Relaxed structures: Ccce AuSn4(001) on P63/mmc La(0001)

1 cell of AuSn4(001) on 3 of La(0001), with [110] along [1-100]; the film is strained by −0.6% and −4.7% in the plane and +2.9% along its normal. The learned potential PET-MAD placed the film on the substrate, for up to three pairs of terminations. DFT then relaxed up to 6 Å on each side of the interface, with the rest of the substrate held and the rest of the film rigid, and the same atoms of each slab alone.

The interface (4 Au, 12 La and 16 Sn atoms), relaxed in r2SCAN+rVV10:
32
Lattice="0 6.4957 0 -5.6254 -3.2478 0 0 0 35.84" pbc="T T F"
La -5.621 -1.089 6.547
La -3.746 2.159 6.547
La -1.871 5.407 6.547
La -3.738 -0.012 9.316
La -5.613 3.236 9.316
La -1.863 3.236 9.316
La -5.597 -0.686 12.039
La -4.171 2.365 12.327
La -1.943 -0.557 13.025
Sn -1.922 2.631 14.698
La -4.571 -2.016 15.098
La -4.915 1.315 16.09
Sn -1.971 -0.072 16.369
La -1.873 2.967 18.038
Sn -4.27 -1.269 18.195
Au -0.45 -0.153 18.7
Sn -4.315 1.252 19.767
Sn -2.214 5.083 20.528
Sn -0.915 1.879 20.861
Au -4.145 -0.228 22.126
Sn -2.879 2.061 23.149
Sn -5.274 -2.686 23.152
Sn -2.463 -1.059 24.289
Sn -0.066 3.684 24.285
Au -1.267 1.311 25.41
Sn -4.297 -2.134 26.435
Sn -3.86 1.502 26.437
Sn -1.337 -0.435 27.772
Sn -1.184 3.055 27.771
Au -4.071 -0.318 28.498
Sn -5.295 -2.357 29.854
Sn -2.833 1.714 29.858

The strained slab of Ccce AuSn4(001) alone (4 Au and 16 Sn atoms), relaxed in r2SCAN+rVV10:
20
Lattice="0 6.4957 0 -5.6254 -3.2478 0 0 0 25.6" pbc="T T F"
Sn -1.661 0.337 6.623
Sn -4.817 1.114 6.617
Au -0.432 2.354 8.004
Sn -3.321 -0.995 8.729
Sn -3.168 2.454 8.727
Sn -0.687 0.524 10.053
Sn -0.181 4.179 10.056
Au -3.246 0.73 11.145
Sn -4.448 -1.642 12.233
Sn -2.052 3.104 12.23
Sn -1.636 -0.016 13.37
Sn -4.864 1.48 13.366
Au -0.44 2.354 14.491
Sn -3.47 -1.091 15.516
Sn -3.033 2.546 15.518
Sn -0.51 0.608 16.853
Sn -0.357 4.098 16.852
Au -3.244 0.725 17.579
Sn -4.468 -1.314 18.935
Sn -2.006 2.757 18.939
